Relaxed structures from a DFT study of these cases:
- HfCl4 adsorbed on a full inhibitor layer of aniline (bound by aniline → C6H6N* + ½ H2; 2.6 per nm²), less one molecule per cell, on bare Mo(110)
- the reaction HfCl4 → HfCl3* + Cl* at a full inhibitor layer of aniline (bound by aniline → C6H6N* + ½ H2; 2.6 per nm²) on bare Mo(110)
- the reaction HfCl4 → HfCl3* + Cl* at a full inhibitor layer of aniline (bound by aniline → C6H6N* + ½ H2; 2.6 per nm²), less one molecule per cell, on bare Mo(110)
- HfCl4 adsorbed on a full inhibitor layer of aniline (bound by aniline → C6H6N* + ½ H2; 2.6 per nm²) on bare Mo(110)

They can include metastable forms and reference structures, such as a clean host or a free molecule. Learned potentials proposed many of the starting structures, and made any amorphous part.

A slab (C24Cl4H24HfMo88N4), relaxed in r2SCAN+rVV10 with the first 44 atoms held:
145
Lattice="12.9631 0 0 -6.1003 11.8623 0 0 0 27.5" pbc="T T F"
Mo 6.482 0 6
Mo 9.15 0.539 6
Mo 11.819 1.078 6
Mo 1.525 1.618 6
Mo 4.194 2.157 6
Mo 6.863 2.696 6
Mo 9.532 3.235 6
Mo -0.762 3.774 6
Mo 1.906 4.314 6
Mo 4.575 4.853 6
Mo 7.244 5.392 6
Mo -3.05 5.931 6
Mo -0.381 6.47 6
Mo 2.288 7.01 6
Mo 4.957 7.549 6
Mo 7.625 8.088 6
Mo -2.669 8.627 6
Mo 0 9.166 6
Mo 2.669 9.706 6
Mo 5.338 10.245 6
Mo -4.957 10.784 6
Mo -2.288 11.323 6
Mo 0 0 8.223
Mo 2.669 0.539 8.223
Mo 5.338 1.078 8.223
Mo 8.007 1.618 8.223
Mo 10.676 2.157 8.223
Mo 0.381 2.696 8.223
Mo 3.05 3.235 8.223
Mo 5.719 3.774 8.223
Mo 8.388 4.314 8.223
Mo -1.906 4.853 8.223
Mo 0.763 5.392 8.223
Mo 3.431 5.931 8.223
Mo 6.1 6.47 8.223
Mo 8.769 7.01 8.223
Mo -1.525 7.549 8.223
Mo 1.144 8.088 8.223
Mo 3.813 8.627 8.223
Mo 6.482 9.166 8.223
Mo -3.813 9.706 8.223
Mo -1.144 10.245 8.223
Mo 1.525 10.784 8.223
Mo 4.194 11.323 8.223
Mo 1.506 1.627 10.412
Mo 6.856 2.671 10.444
Mo 9.538 3.22 10.437
Mo 4.592 4.862 10.441
Mo 2.291 7 10.438
Mo 4.931 7.53 10.396
Mo -2.667 8.622 10.44
Mo 5.341 10.229 10.439
Mo -4.94 10.812 10.432
Mo 6.489 0.029 10.486
Mo 9.139 0.523 10.454
Mo 11.829 1.087 10.456
Mo 4.191 2.152 10.487
Mo -0.766 3.798 10.451
Mo 1.924 4.318 10.481
Mo 7.229 5.402 10.459
Mo -3.053 5.969 10.474
Mo -0.378 6.468 10.508
Mo 7.615 8.077 10.467
Mo 0.009 9.174 10.454
Mo 2.644 9.71 10.457
Mo -2.296 11.35 10.453
Mo 8.439 4.299 12.53
Mo 6.497 9.15 12.51
Mo -1.058 10.236 12.537
Mo 4.204 11.333 12.548
Mo 0.021 0.019 12.584
Mo 2.687 0.539 12.64
Mo 10.722 2.152 12.557
Mo 0.44 2.662 12.607
Mo 3.028 3.228 12.558
Mo 5.654 3.758 12.648
Mo -1.883 4.782 12.613
Mo 6.135 6.475 12.64
Mo 3.891 8.62 12.604
Mo -3.882 9.724 12.612
Mo 7.987 1.641 12.707
Mo 0.687 5.413 12.716
Mo 3.429 5.941 12.695
Mo 1.174 8.049 12.679
Mo 1.65 10.747 12.72
Mo 5.32 1.026 12.82
Mo 8.753 6.965 12.778
Mo -1.57 7.656 12.755
N 7.417 5.864 14.334
N 3.873 0.004 14.378
N -0.726 4.989 14.425
H 4.651 9.338 14.393
H 1.205 3.143 14.472
C 7.181 4.436 14.493
C -2.513 10.447 14.499
C 2.452 9.006 14.617
C 8.268 3.482 14.706
C 1.838 6.617 14.709
C 4.225 7.209 14.737
C -1.435 9.467 14.673
Cl 11.204 0.144 14.78
C 6.635 1.614 14.837
C 5.551 2.593 14.827
C 5.841 4 14.808
C -3.09 7.616 14.831
C 1.444 8.012 14.832
C -4.155 8.61 14.808
C 3.867 8.632 14.833
C -3.848 10.01 14.81
C 7.996 2.086 14.914
H -1.002 5.833 14.916
C 3.215 6.21 14.891
C -1.725 8.073 14.943
N 2.212 10.39 14.925
H 9.227 3.852 15.057
H 1.124 5.91 15.119
H 5.23 6.969 15.074
H -0.506 9.853 15.08
C 0.35 2.937 15.174
H 7.472 6.328 15.245
H 7.835 8.353 15.215
H -4.577 10.712 15.195
H 3.832 0.474 15.283
H 6.439 0.664 15.321
H 4.607 2.323 15.29
H 5.172 4.695 15.291
H -3.298 6.671 15.323
C -0.619 3.934 15.35
H 1.321 10.495 15.414
H 8.719 1.5 15.463
H 3.403 5.308 15.461
H 0.62 8.273 15.481
H -1.086 7.558 15.655
H 1.308 1.194 15.966
C 0.527 1.932 16.123
C -1.432 3.873 16.489
Hf 3.801 10.257 16.526
H -2.189 4.637 16.645
Cl 6.07 9.764 17.058
C -0.28 1.884 17.249
C -1.258 2.861 17.423
Cl 9.224 0.346 17.692
Cl 2.699 8.74 17.922
H -0.157 1.097 17.981
H 11.068 2.832 18.298

A slab (C24Cl4H24HfMo88N4), relaxed in r2SCAN+rVV10 with the first 44 atoms held:
145
Lattice="12.9631 0 0 -6.1003 11.8623 0 0 0 27.5" pbc="T T F"
Mo 6.482 0 6
Mo 9.15 0.539 6
Mo 11.819 1.078 6
Mo 1.525 1.618 6
Mo 4.194 2.157 6
Mo 6.863 2.696 6
Mo 9.532 3.235 6
Mo -0.762 3.774 6
Mo 1.906 4.314 6
Mo 4.575 4.853 6
Mo 7.244 5.392 6
Mo -3.05 5.931 6
Mo -0.381 6.47 6
Mo 2.288 7.01 6
Mo 4.957 7.549 6
Mo 7.625 8.088 6
Mo -2.669 8.627 6
Mo 0 9.166 6
Mo 2.669 9.706 6
Mo 5.338 10.245 6
Mo -4.957 10.784 6
Mo -2.288 11.323 6
Mo 0 0 8.223
Mo 2.669 0.539 8.223
Mo 5.338 1.078 8.223
Mo 8.007 1.618 8.223
Mo 10.676 2.157 8.223
Mo 0.381 2.696 8.223
Mo 3.05 3.235 8.223
Mo 5.719 3.774 8.223
Mo 8.388 4.314 8.223
Mo -1.906 4.853 8.223
Mo 0.763 5.392 8.223
Mo 3.431 5.931 8.223
Mo 6.1 6.47 8.223
Mo 8.769 7.01 8.223
Mo -1.525 7.549 8.223
Mo 1.144 8.088 8.223
Mo 3.813 8.627 8.223
Mo 6.482 9.166 8.223
Mo -3.813 9.706 8.223
Mo -1.144 10.245 8.223
Mo 1.525 10.784 8.223
Mo 4.194 11.323 8.223
Mo 1.509 1.63 10.411
Mo 6.858 2.669 10.443
Mo 9.529 3.232 10.422
Mo 4.593 4.865 10.441
Mo 2.293 7.005 10.446
Mo 4.929 7.534 10.403
Mo -2.667 8.618 10.442
Mo -4.934 10.805 10.418
Mo -2.295 11.349 10.45
Mo 6.49 0.029 10.484
Mo 9.155 0.531 10.467
Mo 11.832 1.093 10.456
Mo 4.193 2.152 10.484
Mo -0.769 3.793 10.454
Mo 1.926 4.319 10.477
Mo 7.225 5.403 10.46
Mo -3.053 5.967 10.475
Mo -0.382 6.467 10.509
Mo 7.611 8.077 10.466
Mo 0.005 9.17 10.454
Mo 2.643 9.703 10.455
Mo 5.341 10.231 10.452
Mo 8.446 4.286 12.526
Mo 6.49 9.152 12.52
Mo -1.073 10.232 12.537
Mo 0.033 0.029 12.575
Mo 2.685 0.54 12.633
Mo 10.75 2.149 12.589
Mo 0.474 2.687 12.61
Mo 3.039 3.23 12.554
Mo 5.655 3.751 12.648
Mo -1.882 4.763 12.616
Mo 6.134 6.473 12.641
Mo 3.894 8.631 12.645
Mo -3.897 9.727 12.604
Mo 4.195 11.317 12.552
Mo 7.994 1.64 12.72
Mo 0.682 5.421 12.709
Mo 3.429 5.944 12.69
Mo 1.161 8.04 12.683
Mo 1.644 10.75 12.683
Mo 5.326 1.021 12.815
Mo 8.749 6.959 12.772
Mo -1.586 7.661 12.766
N 7.418 5.834 14.328
N -0.734 4.997 14.424
N -2.233 11.858 14.37
Cl 11.343 0.513 14.523
H 1.286 3.264 14.491
C 7.179 4.405 14.489
C 2.382 8.994 14.538
C -2.537 10.443 14.49
C 8.266 3.438 14.693
C 1.828 6.584 14.718
C 4.201 7.233 14.734
H 4.573 9.433 14.699
C -1.468 9.451 14.667
C 5.54 2.575 14.832
C 5.841 3.98 14.811
C -3.145 7.618 14.828
C 1.4 7.967 14.848
C -4.201 8.626 14.798
C -3.876 10.023 14.804
C 6.613 1.588 14.851
C 7.98 2.045 14.93
H -1.02 5.842 14.91
C 3.214 6.204 14.878
C -1.775 8.062 14.948
C 3.809 8.651 14.889
N 2.094 10.374 14.875
H 9.229 3.802 15.038
H 1.133 5.862 15.132
H 5.206 7.002 15.079
H -0.564 9.828 15.135
H 1.108 10.47 15.128
C 0.468 3.037 15.221
H 7.497 6.292 15.239
H 7.782 8.372 15.194
H -4.596 10.744 15.168
H 3.858 0.459 15.28
H 6.406 0.643 15.34
H 4.591 2.315 15.291
H 5.174 4.685 15.284
H -3.36 6.681 15.332
C -0.575 3.958 15.362
H 0.539 8.221 15.448
H 8.703 1.449 15.477
H 3.422 5.314 15.461
H -1.158 7.555 15.685
H 1.518 1.354 16.024
C 0.687 2.038 16.166
C -1.411 3.84 16.48
H -2.223 4.549 16.615
Hf 2.874 9.63 16.801
C -0.144 1.934 17.27
C -1.193 2.84 17.418
Cl 4.625 10.906 17.638
Cl 0.865 10.513 17.735
Cl 2.947 7.579 17.938
H 0.018 1.162 18.01
H 11.116 2.767 18.279

A slab (C18Cl4H18HfMo88N3), relaxed in r2SCAN+rVV10 with the first 44 atoms held:
132
Lattice="12.9631 0 0 -6.1003 11.8623 0 0 0 25" pbc="T T F"
Mo 6.482 0 6
Mo 9.15 0.539 6
Mo 11.819 1.078 6
Mo 1.525 1.618 6
Mo 4.194 2.157 6
Mo 6.863 2.696 6
Mo 9.532 3.235 6
Mo -0.762 3.774 6
Mo 1.906 4.314 6
Mo 4.575 4.853 6
Mo 7.244 5.392 6
Mo -3.05 5.931 6
Mo -0.381 6.47 6
Mo 2.288 7.01 6
Mo 4.957 7.549 6
Mo 7.625 8.088 6
Mo -2.669 8.627 6
Mo 0 9.166 6
Mo 2.669 9.706 6
Mo 5.338 10.245 6
Mo -4.957 10.784 6
Mo -2.288 11.323 6
Mo 0 0 8.223
Mo 2.669 0.539 8.223
Mo 5.338 1.078 8.223
Mo 8.007 1.618 8.223
Mo 10.676 2.157 8.223
Mo 0.381 2.696 8.223
Mo 3.05 3.235 8.223
Mo 5.719 3.774 8.223
Mo 8.388 4.314 8.223
Mo -1.906 4.853 8.223
Mo 0.763 5.392 8.223
Mo 3.431 5.931 8.223
Mo 6.1 6.47 8.223
Mo 8.769 7.01 8.223
Mo -1.525 7.549 8.223
Mo 1.144 8.088 8.223
Mo 3.813 8.627 8.223
Mo 6.482 9.166 8.223
Mo -3.813 9.706 8.223
Mo -1.144 10.245 8.223
Mo 1.525 10.784 8.223
Mo 4.194 11.323 8.223
Mo 6.463 0.021 10.448
Mo 11.817 1.063 10.445
Mo 1.55 1.578 10.402
Mo 6.879 2.681 10.436
Mo 9.552 3.227 10.423
Mo -0.781 3.807 10.446
Mo 4.584 4.859 10.43
Mo 2.286 7.007 10.44
Mo 4.949 7.54 10.388
Mo -4.96 10.771 10.431
Mo 9.182 0.53 10.476
Mo 4.21 2.176 10.487
Mo 1.922 4.325 10.464
Mo 7.222 5.389 10.452
Mo 9.898 5.952 10.468
Mo -0.37 6.485 10.513
Mo 7.616 8.074 10.466
Mo -2.658 8.626 10.487
Mo -0.01 9.171 10.462
Mo 2.632 9.73 10.459
Mo 5.335 10.249 10.462
Mo -2.281 11.328 10.483
Mo 0.501 2.681 12.47
Mo 2.668 0.564 12.599
Mo 8.017 1.651 12.622
Mo 3.012 3.303 12.59
Mo 8.483 4.262 12.6
Mo -1.843 4.825 12.616
Mo 3.434 5.953 12.636
Mo 6.124 6.466 12.589
Mo 3.915 8.601 12.557
Mo 6.485 9.158 12.604
Mo -3.887 9.756 12.632
Mo -1.112 10.274 12.648
Mo 1.569 10.792 12.601
Mo 12.931 0.003 12.651
Mo 5.343 1.161 12.684
Mo 10.759 2.134 12.713
Mo 5.709 3.791 12.666
Mo 8.743 6.957 12.672
Mo -1.595 7.608 12.717
Mo 1.19 8.094 12.705
Mo 4.151 11.359 12.738
Mo 0.718 5.501 12.751
N 7.315 6.122 14.331
N -0.561 4.641 14.355
N 2.728 10.602 14.385
C -0.436 3.233 14.532
C 7.158 4.705 14.546
C 0.977 1.197 14.572
C 0.901 2.663 14.599
C 2.721 9.177 14.574
C 4.021 8.56 14.735
C 6.968 1.866 14.823
C 8.245 2.5 14.847
C 5.759 2.667 14.823
C 8.362 3.945 14.799
C 5.861 4.106 14.828
C 4.087 7.113 14.782
C -0.172 0.384 14.859
H 1.941 0.777 14.899
C 11.486 1.007 14.879
C 11.362 2.441 14.853
C 2.915 6.312 14.881
C 1.616 6.973 14.853
C 1.529 8.411 14.872
Cl 7.748 9.1 14.906
H 1.693 3.229 15.095
H 5.023 6.698 15.137
Hf -2.716 9.588 15.079
Cl -0.678 10.927 15.097
H -0.816 5.145 15.203
H 7.307 6.679 15.185
H 4.804 9.147 15.204
H 2.473 11.129 15.221
H 6.916 0.893 15.288
H 9.024 1.933 15.335
H 4.867 2.233 15.266
H 9.178 4.457 15.3
H 5.079 4.697 15.284
H 0.803 6.45 15.34
H 0.677 8.891 15.331
H 10.694 0.438 15.36
H 10.57 2.941 15.392
H 2.984 5.354 15.387
Cl -1.826 7.369 15.398
H 6.836 11.315 15.388
Cl -3.403 10.916 16.971

A slab (C18Cl4H18HfMo88N3), relaxed in r2SCAN+rVV10 with the first 44 atoms held:
132
Lattice="12.9631 0 0 -6.1003 11.8623 0 0 0 25" pbc="T T F"
Mo 6.482 0 6
Mo 9.15 0.539 6
Mo 11.819 1.078 6
Mo 1.525 1.618 6
Mo 4.194 2.157 6
Mo 6.863 2.696 6
Mo 9.532 3.235 6
Mo -0.762 3.774 6
Mo 1.906 4.314 6
Mo 4.575 4.853 6
Mo 7.244 5.392 6
Mo -3.05 5.931 6
Mo -0.381 6.47 6
Mo 2.288 7.01 6
Mo 4.957 7.549 6
Mo 7.625 8.088 6
Mo -2.669 8.627 6
Mo 0 9.166 6
Mo 2.669 9.706 6
Mo 5.338 10.245 6
Mo -4.957 10.784 6
Mo -2.288 11.323 6
Mo 0 0 8.223
Mo 2.669 0.539 8.223
Mo 5.338 1.078 8.223
Mo 8.007 1.618 8.223
Mo 10.676 2.157 8.223
Mo 0.381 2.696 8.223
Mo 3.05 3.235 8.223
Mo 5.719 3.774 8.223
Mo 8.388 4.314 8.223
Mo -1.906 4.853 8.223
Mo 0.763 5.392 8.223
Mo 3.431 5.931 8.223
Mo 6.1 6.47 8.223
Mo 8.769 7.01 8.223
Mo -1.525 7.549 8.223
Mo 1.144 8.088 8.223
Mo 3.813 8.627 8.223
Mo 6.482 9.166 8.223
Mo -3.813 9.706 8.223
Mo -1.144 10.245 8.223
Mo 1.525 10.784 8.223
Mo 4.194 11.323 8.223
Mo 11.808 1.052 10.447
Mo 1.526 1.571 10.4
Mo 6.866 2.706 10.446
Mo 4.575 4.85 10.429
Mo -3.059 5.949 10.406
Mo 4.973 7.521 10.43
Mo -2.655 8.635 10.449
Mo 0.004 9.193 10.43
Mo 6.485 0.039 10.454
Mo 9.166 0.543 10.526
Mo 4.187 2.167 10.462
Mo 9.537 3.239 10.465
Mo -0.776 3.799 10.465
Mo 1.904 4.302 10.475
Mo 7.229 5.381 10.459
Mo -0.364 6.475 10.487
Mo 2.288 6.994 10.463
Mo 7.613 8.098 10.452
Mo 2.658 9.722 10.481
Mo 5.313 10.235 10.484
Mo -4.955 10.752 10.456
Mo -2.279 11.32 10.464
Mo 0.473 2.666 12.529
Mo 8.814 6.996 12.526
Mo 2.639 0.52 12.566
Mo 3.013 3.262 12.568
Mo 5.599 3.787 12.643
Mo 8.512 4.321 12.556
Mo -1.849 4.863 12.643
Mo 3.377 5.965 12.616
Mo 6.167 6.407 12.614
Mo -1.552 7.571 12.55
Mo 3.917 8.552 12.647
Mo 6.505 9.108 12.624
Mo -3.797 9.704 12.642
Mo -1.143 10.279 12.556
Mo 1.52 10.795 12.611
Mo 6.843 11.828 12.646
Mo 5.313 1.059 12.673
Mo 10.757 2.115 12.735
Mo 1.097 8.149 12.679
Mo 7.957 1.739 12.755
Mo 4.108 11.365 12.782
Mo 0.755 5.494 12.864
H 7.704 6.002 14.304
N -0.677 4.599 14.425
N 2.638 10.629 14.412
C -0.61 3.173 14.573
C 2.523 9.211 14.597
C 0.836 1.138 14.659
C 0.724 2.598 14.683
C 7.902 3.46 14.656
C 3.677 7.021 14.712
C 11.334 0.925 14.837
C 6.469 1.462 14.827
C 5.312 2.334 14.799
C 6.728 4.341 14.763
C 2.39 6.318 14.799
C 3.746 8.475 14.8
Cl 7.958 8.814 14.8
C 12.653 0.304 14.859
C 7.788 2.032 14.927
C 11.185 2.366 14.882
C 5.455 3.761 14.923
C 1.177 7.13 14.868
C 1.257 8.569 14.861
H 1.802 0.729 14.98
H 8.833 3.925 14.995
N 6.914 5.738 14.989
H 4.366 1.921 15.136
H 6.322 0.462 15.222
H 1.487 3.182 15.194
H 4.524 6.507 15.154
H 2.382 11.175 15.234
H 10.543 0.342 15.303
H 4.639 4.351 15.318
H -0.975 5.082 15.272
H 0.433 9.153 15.255
H 10.367 2.815 15.433
H 2.393 5.408 15.393
H 0.316 6.711 15.375
H 4.543 8.95 15.361
H 6.673 11.217 15.369
H 8.528 1.556 15.561
Hf 7.502 6.769 16.658
Cl -3.115 6.813 16.823
Cl 6.062 8.386 17.575
Cl 7.056 5.01 18.108

A slab (C18Cl4H18HfMo88N3), relaxed in r2SCAN+rVV10 with the first 44 atoms held:
132
Lattice="12.9631 0 0 -6.1003 11.8623 0 0 0 25" pbc="T T F"
Mo 6.482 0 6
Mo 9.15 0.539 6
Mo 11.819 1.078 6
Mo 1.525 1.618 6
Mo 4.194 2.157 6
Mo 6.863 2.696 6
Mo 9.532 3.235 6
Mo -0.762 3.774 6
Mo 1.906 4.314 6
Mo 4.575 4.853 6
Mo 7.244 5.392 6
Mo -3.05 5.931 6
Mo -0.381 6.47 6
Mo 2.288 7.01 6
Mo 4.957 7.549 6
Mo 7.625 8.088 6
Mo -2.669 8.627 6
Mo 0 9.166 6
Mo 2.669 9.706 6
Mo 5.338 10.245 6
Mo -4.957 10.784 6
Mo -2.288 11.323 6
Mo 0 0 8.223
Mo 2.669 0.539 8.223
Mo 5.338 1.078 8.223
Mo 8.007 1.618 8.223
Mo 10.676 2.157 8.223
Mo 0.381 2.696 8.223
Mo 3.05 3.235 8.223
Mo 5.719 3.774 8.223
Mo 8.388 4.314 8.223
Mo -1.906 4.853 8.223
Mo 0.763 5.392 8.223
Mo 3.431 5.931 8.223
Mo 6.1 6.47 8.223
Mo 8.769 7.01 8.223
Mo -1.525 7.549 8.223
Mo 1.144 8.088 8.223
Mo 3.813 8.627 8.223
Mo 6.482 9.166 8.223
Mo -3.813 9.706 8.223
Mo -1.144 10.245 8.223
Mo 1.525 10.784 8.223
Mo 4.194 11.323 8.223
Mo 11.807 1.053 10.447
Mo 1.541 1.573 10.404
Mo 6.871 2.693 10.425
Mo 9.534 3.227 10.436
Mo -0.786 3.793 10.438
Mo 4.584 4.867 10.428
Mo 7.231 5.398 10.449
Mo 9.896 5.956 10.445
Mo 2.29 7.009 10.448
Mo 4.962 7.555 10.408
Mo -2.63 8.612 10.438
Mo -4.98 10.776 10.41
Mo 6.467 0.027 10.468
Mo 9.171 0.538 10.511
Mo 4.19 2.173 10.464
Mo 1.919 4.312 10.47
Mo -0.352 6.469 10.506
Mo 7.62 8.085 10.472
Mo -0.006 9.176 10.454
Mo 2.635 9.729 10.473
Mo 5.333 10.235 10.489
Mo -2.265 11.337 10.453
Mo 0.49 2.667 12.491
Mo -3.847 9.732 12.485
Mo 2.659 0.564 12.583
Mo 3.012 3.286 12.576
Mo 5.648 3.772 12.624
Mo 8.439 4.3 12.578
Mo -1.854 4.808 12.583
Mo 3.434 5.954 12.635
Mo 6.158 6.459 12.605
Mo -1.579 7.603 12.634
Mo 3.942 8.59 12.593
Mo 1.539 10.77 12.606
Mo 5.333 1.104 12.659
Mo 8.017 1.702 12.711
Mo 10.775 2.122 12.713
Mo 8.796 6.939 12.663
Mo 1.178 8.093 12.706
Mo -1.147 10.276 12.705
Mo 6.825 11.806 12.676
Mo 0.701 5.467 12.757
Mo 6.596 9.148 12.767
Mo 4.114 11.343 12.769
N 7.395 5.79 14.274
N -0.668 4.606 14.36
N 2.635 10.569 14.406
C -0.556 3.189 14.531
C 7.096 4.393 14.498
C 0.929 1.198 14.583
C 0.797 2.653 14.626
C 2.641 9.141 14.575
C 8.19 3.458 14.721
C 11.448 0.918 14.825
C 6.575 1.587 14.799
C 5.483 2.546 14.789
C 5.75 3.961 14.796
C 1.592 6.915 14.833
C 4.063 7.111 14.776
C 3.954 8.555 14.758
C 12.775 0.341 14.858
H 1.91 0.814 14.898
C 7.928 2.054 14.927
C 11.261 2.354 14.851
C 2.907 6.275 14.862
C 1.469 8.352 14.875
H 1.553 3.245 15.142
H 9.103 3.884 15.121
H 7.622 6.303 15.128
H 5.008 6.722 15.144
Hf -3.409 9.438 15.075
H 6.363 0.608 15.21
H 4.534 2.224 15.206
H -0.925 5.112 15.207
Cl -2.374 7.218 15.178
Cl -1.115 10.437 15.236
H 2.379 11.086 15.247
H 10.667 0.314 15.284
H 5.052 4.643 15.26
H 0.786 6.367 15.307
H 0.598 8.81 15.321
H 4.695 9.155 15.268
H 10.452 2.774 15.432
H 2.992 5.331 15.392
Cl 7.145 8.718 15.399
H 6.832 11.286 15.408
H 8.632 1.473 15.512
Cl -3.871 10.96 16.88

A slab (C18H18Mo88N3), relaxed in r2SCAN+rVV10 with the first 44 atoms held:
127
Lattice="12.9631 0 0 -6.1003 11.8623 0 0 0 22.5" pbc="T T F"
Mo 6.482 0 6
Mo 9.15 0.539 6
Mo 11.819 1.078 6
Mo 1.525 1.618 6
Mo 4.194 2.157 6
Mo 6.863 2.696 6
Mo 9.532 3.235 6
Mo -0.762 3.774 6
Mo 1.906 4.314 6
Mo 4.575 4.853 6
Mo 7.244 5.392 6
Mo -3.05 5.931 6
Mo -0.381 6.47 6
Mo 2.288 7.01 6
Mo 4.957 7.549 6
Mo 7.625 8.088 6
Mo -2.669 8.627 6
Mo 0 9.166 6
Mo 2.669 9.706 6
Mo 5.338 10.245 6
Mo -4.957 10.784 6
Mo -2.288 11.323 6
Mo 0 0 8.223
Mo 2.669 0.539 8.223
Mo 5.338 1.078 8.223
Mo 8.007 1.618 8.223
Mo 10.676 2.157 8.223
Mo 0.381 2.696 8.223
Mo 3.05 3.235 8.223
Mo 5.719 3.774 8.223
Mo 8.388 4.314 8.223
Mo -1.906 4.853 8.223
Mo 0.763 5.392 8.223
Mo 3.431 5.931 8.223
Mo 6.1 6.47 8.223
Mo 8.769 7.01 8.223
Mo -1.525 7.549 8.223
Mo 1.144 8.088 8.223
Mo 3.813 8.627 8.223
Mo 6.482 9.166 8.223
Mo -3.813 9.706 8.223
Mo -1.144 10.245 8.223
Mo 1.525 10.784 8.223
Mo 4.194 11.323 8.223
Mo 11.819 1.054 10.441
Mo 1.538 1.566 10.403
Mo 6.878 2.701 10.433
Mo 4.576 4.863 10.426
Mo 9.889 5.951 10.434
Mo 4.942 7.543 10.39
Mo -0.003 9.188 10.442
Mo -4.946 10.757 10.442
Mo 6.482 0.044 10.464
Mo 9.173 0.542 10.521
Mo 4.194 2.168 10.467
Mo 9.549 3.231 10.456
Mo -0.778 3.8 10.453
Mo 1.914 4.306 10.47
Mo 7.224 5.402 10.46
Mo -0.363 6.471 10.494
Mo 2.282 7.002 10.453
Mo 7.608 8.08 10.466
Mo -2.676 8.609 10.466
Mo 2.64 9.728 10.474
Mo 5.328 10.241 10.474
Mo -2.263 11.324 10.47
Mo 0.489 2.665 12.494
Mo 2.676 0.537 12.572
Mo 3.013 3.278 12.576
Mo 5.636 3.786 12.619
Mo 8.463 4.31 12.579
Mo -1.836 4.857 12.644
Mo 3.411 5.957 12.617
Mo 6.155 6.494 12.613
Mo -1.587 7.564 12.57
Mo 3.915 8.576 12.601
Mo 6.522 9.157 12.602
Mo -3.855 9.649 12.578
Mo -1.13 10.265 12.568
Mo 1.521 10.78 12.615
Mo 5.341 1.077 12.684
Mo 8.011 1.71 12.73
Mo 10.786 2.118 12.722
Mo 8.774 6.948 12.681
Mo 1.123 8.119 12.708
Mo 6.858 11.802 12.677
Mo 0.737 5.488 12.813
Mo 4.136 11.343 12.758
N 7.403 5.815 14.298
N -0.618 4.562 14.403
N 2.681 10.615 14.399
C -0.511 3.136 14.548
C 7.097 4.406 14.492
C 0.977 1.124 14.599
C 0.842 2.588 14.631
C 2.629 9.195 14.598
C 8.176 3.441 14.71
C 3.89 7.063 14.735
C 11.487 0.862 14.826
C 6.525 1.593 14.798
C 5.456 2.578 14.791
C 5.748 3.986 14.796
C 2.66 6.314 14.85
C 3.896 8.521 14.769
C 12.814 0.276 14.873
H 1.962 0.735 14.901
C 7.891 2.041 14.934
C 11.298 2.302 14.858
C 1.397 7.051 14.879
C 1.399 8.495 14.885
H 1.604 3.181 15.138
H 9.105 3.839 15.103
H 4.79 6.6 15.129
H 6.292 0.612 15.202
H 4.494 2.278 15.194
H 5.05 4.675 15.249
H 7.669 6.288 15.163
H 2.432 11.159 15.224
H 10.697 0.261 15.273
H -0.862 5.045 15.267
H 0.556 9.038 15.295
H 4.689 9.047 15.291
H 2.696 5.376 15.396
H 0.564 6.58 15.387
H 6.864 11.193 15.38
H 8.579 1.467 15.546
H 10.498 2.717 15.46
